Relaxed surfaces of ZnSe2Li2 (P-4m2)

Miller indices refer to the conventional cell with roughly a = 4.1 Å, c = 17.3 Å. A slab's termination, or an adsorbate's site, needn't be the most stable one. Unless it was free, the lattice is the bulk crystal's, which may come from another functional.

A (102) slab (18 Li, 18 Se and 9 Zn atoms), relaxed in r2SCAN+rVV10 with the first 18 atoms held:
45
Lattice="4.1045 0 0 0 19.1549 0 0 0 25.0789" pbc="T T F"
Li 2.052 0.751 10.632
Se 2.052 15.105 10.626
Zn 2.052 10.553 10.738
Se 0 11.772 11.317
Li 0 7.098 11.371
Li 2.052 3.421 11.899
Se 2.052 8.387 11.983
Li 0 18.898 12.426
Se 0 4.787 12.547
Se 2.052 1.175 13.105
Zn 2.052 15.444 13.059
Li 2.052 6.091 13.165
Se 0 16.73 13.669
Li 0 2.541 13.753
Zn 0 12.119 13.753
Se 2.052 13.345 14.335
Li 2.052 18.147 14.34
Zn 2.052 8.794 14.447
Se 0 13.638 7.58
Li 0 8.885 7.781
Zn 2.052 12.381 7.764
Li 2.052 5.244 8.203
Se 2.052 10.078 8.29
Li 0 1.784 8.621
Se 0 6.551 8.725
Se 2.052 2.942 9.293
Li 2.052 7.803 9.528
Se 0 18.563 9.637
Zn 2.052 17.265 9.83
Zn 0 13.823 9.999
Li 0 4.369 10.066
Se 0 10.028 14.928
Li 0 5.465 15.068
Se 2.052 6.674 15.595
Li 2.052 1.697 15.7
Li 0 17.098 16.2
Se 0 3.03 16.294
Li 2.052 4.453 16.757
Zn 2.052 13.707 16.847
Se 2.052 18.534 16.863
Zn 0 10.972 17.128
Li 0 0.726 17.382
Se 0 14.985 17.508
Se 2.052 11.641 18.139
Li 2.052 16.331 18.12

A (116) slab (30 Li, 30 Se and 15 Zn atoms), relaxed in r2SCAN+rVV10:
75
Lattice="5.8047 0 0 0 24.5514 0 0 0 22.5445" pbc="T T F"
Se 4.508 6.079 7.009
Li 2.822 12.252 7.004
Se 4.686 1.857 7.087
Li 0.139 4.015 7.137
Li 5.769 8.224 7.083
Se 4.38 10.328 7.054
Se 3.995 14.484 7.099
Se 4.262 22.286 7.146
Li 3.275 3.934 7.186
Li 3.141 8.187 7.151
Se 4.169 18.394 7.208
Li 5.451 12.567 7.484
Zn 5.446 24.238 7.735
Zn 5.247 16.375 7.812
Zn 5.385 20.323 7.873
Li 3.116 1.826 9.059
Se 1.67 4.024 9.141
Li 0.122 6.111 9.126
Li 3.085 6.115 9.114
Se 1.538 8.208 9.087
Li 0.001 10.218 9.107
Li 0.194 2.016 9.218
Li 2.95 10.374 9.206
Se 1.392 12.358 9.185
Zn 2.829 14.367 9.228
Zn 2.826 18.321 9.235
Zn 2.939 22.292 9.192
Se 1.577 24.364 9.215
Se 1.336 16.344 9.293
Se 1.433 20.333 9.378
Li 2.983 8.172 11.169
Zn 5.742 12.384 11.205
Se 4.508 1.933 11.282
Li 0.179 4.041 11.272
Li 3.092 4.041 11.272
Se 4.508 6.149 11.263
Li 0.099 8.303 11.291
Se 4.371 10.316 11.279
Se 4.242 14.337 11.254
Zn 5.706 16.317 11.272
Se 4.242 18.297 11.291
Zn 5.742 20.25 11.339
Se 4.371 22.318 11.266
Li 0.099 24.331 11.254
Li 2.983 24.462 11.375
Se 1.433 12.301 13.167
Li 0.194 6.067 13.326
Se 1.577 8.27 13.329
Zn 2.826 14.314 13.31
Se 1.336 16.29 13.252
Zn 2.829 18.267 13.316
Li 2.95 22.26 13.339
Li 0.122 1.972 13.419
Li 3.085 1.968 13.431
Se 1.67 4.059 13.404
Zn 2.939 10.342 13.352
Se 1.392 20.276 13.359
Li 0.001 22.416 13.437
Li 3.116 6.257 13.485
Se 1.538 24.426 13.457
Zn 5.385 12.311 14.671
Zn 5.247 16.259 14.733
Zn 5.446 8.396 14.81
Li 5.451 20.067 15.061
Se 4.169 14.24 15.337
Li 0.139 4.068 15.407
Li 3.275 4.148 15.359
Se 4.262 10.348 15.399
Se 3.995 18.15 15.446
Li 3.141 24.447 15.393
Se 4.508 2.003 15.536
Se 4.686 6.226 15.458
Li 2.822 20.382 15.541
Se 4.38 22.306 15.49
Li 5.769 24.41 15.461

A (101) slab (18 Li, 18 Se and 9 Zn atoms), relaxed in r2SCAN+rVV10 with the first 15 atoms held:
45
Lattice="4.1045 0 0 0 17.7868 0 0 0 25.4409" pbc="T T F"
Li 0 4.46 11.024
Zn 2.052 13.732 11.114
Se 2.052 6.001 11.389
Se 0 15.045 11.425
Li 0 7.473 11.738
Zn 2.052 1.213 12.363
Li 0 10.486 12.453
Se 0 2.598 12.691
Se 2.052 11.874 12.782
Li 2.052 4.123 13.053
Li 2.052 6.999 13.735
Zn 0 15.892 13.735
Se 2.052 17.214 14.048
Se 0 8.471 14.084
Li 2.052 9.875 14.417
Li 0 5.597 6.814
Se 2.052 6.95 7.222
Se 0 16.113 7.357
Li 0 8.272 7.657
Zn 2.052 14.933 7.799
Se 0 3.566 8.46
Li 0 11.585 8.612
Se 2.052 12.79 8.802
Zn 2.052 2.335 8.95
Li 2.052 5.266 9.005
Li 2.052 7.963 9.643
Zn 0 16.747 9.7
Se 0 9.422 9.921
Se 2.052 0.306 10.092
Li 2.052 10.811 10.508
Li 0 3.511 15.113
Zn 2.052 12.709 15.214
Se 0 14.061 15.297
Se 2.052 5.03 15.477
Li 0 6.595 15.848
Zn 2.052 0.246 16.438
Li 0 9.597 16.472
Se 2.052 10.906 16.706
Se 0 1.653 16.782
Li 2.052 3.037 17.096
Zn 0 15.428 17.258
Li 2.052 6.365 17.805
Se 0 7.625 18.147
Se 2.052 16.289 18.123
Li 2.052 9.079 18.431

A (100) slab (18 Li, 18 Se and 9 Zn atoms), relaxed in r2SCAN+rVV10 with the first 15 atoms held:
45
Lattice="4.1045 0 0 0 17.3067 0 0 0 24.3213" pbc="T T F"
Zn 2.052 2.707 11.135
Se 0 4.13 11.135
Li 2.052 5.698 11.135
Li 2.052 8.653 11.135
Se 0 10.166 11.135
Li 2.052 11.609 11.135
Zn 2.052 14.6 11.135
Se 0 15.949 11.135
Zn 0 0 13.187
Se 2.052 1.358 13.187
Li 0 5.557 13.187
Se 2.052 7.141 13.187
Li 0 8.653 13.187
Li 0 11.75 13.187
Se 2.052 13.176 13.187
Se 0 4.086 6.743
Li 2.052 5.684 6.845
Se 0 10.241 6.923
Li 2.052 11.656 6.931
Se 0 16.069 6.93
Li 2.052 8.932 7.052
Zn 2.052 2.992 7.533
Zn 2.052 15.044 7.659
Se 2.052 7.108 8.866
Li 0 5.534 9.005
Li 0 8.721 9.008
Li 0 11.697 9.038
Se 2.052 1.303 9.134
Se 2.052 13.135 9.061
Zn 0 17.215 9.078
Se 0 15.904 15.124
Zn 2.052 2.725 15.305
Se 0 4.162 15.291
Li 2.052 5.743 15.347
Se 0 10.12 15.298
Zn 2.052 14.534 15.348
Li 2.052 8.631 15.359
Li 2.052 11.597 15.388
Zn 0 0.373 16.715
Li 0 12.075 17.214
Li 0 8.482 17.332
Se 2.052 13.225 17.276
Se 2.052 1.436 17.356
Se 2.052 7.104 17.402
Li 0 5.629 17.463
